Relaxed crystal structures

La3RhIr (C2/m), relaxed in r2SCAN:
{"group": "C2/m", "cell": {"a": 14.938, "b": 4.294, "c": 9.748, "beta": 106.36}, "sites": [["La", "4i", 0.0337, 0, 0.3004], ["La", "4i", 0.3035, 0, 0.3673], ["La", "4i", 0.3557, 0, 0.9924], ["Rh", "4i", 0.338, 0, 0.6856], ["Ir", "4i", 0.1628, 0, 0.8148]]}

La2IrGe (P21/m), relaxed in r2SCAN:
{"group": "P2_1/m", "cell": {"a": 6.096, "b": 4.246, "c": 8.558, "beta": 110.59}, "sites": [["La", "2e", 0.1838, 0.25, 0.4083], ["La", "2e", 0.7229, 0.25, 0.9479], ["Ir", "2e", 0.1354, 0.25, 0.7895], ["Ge", "2e", 0.6415, 0.25, 0.2926]]}

La3Rh7As4 (C2/m), relaxed in r2SCAN:
{"group": "C2/m", "cell": {"a": 15.747, "b": 4.122, "c": 9.624, "beta": 125.79}, "sites": [["La", "2a", 0, 0, 0], ["La", "4i", 0.3327, 0, 0.3385], ["Rh", "2c", 0, 0, 0.5], ["Rh", "4i", 0.1684, 0, 0.4231], ["Rh", "4i", 0.3011, 0, 0.958], ["Rh", "4i", 0.494, 0, 0.7287], ["As", "4i", 0.1107, 0, 0.8321], ["As", "4i", 0.3342, 0, 0.7226]]}

LaNi2Rh3 (Cmmm), relaxed in r2SCAN:
{"group": "Cmmm", "cell": {"a": 5.007, "b": 9.137, "c": 4.205}, "sites": [["La", "2a", 0, 0, 0], ["Rh", "4i", 0, 0.3141, 0], ["Rh", "2c", 0.5, 0, 0.5], ["Ni", "4f", 0.25, 0.25, 0.5]]}
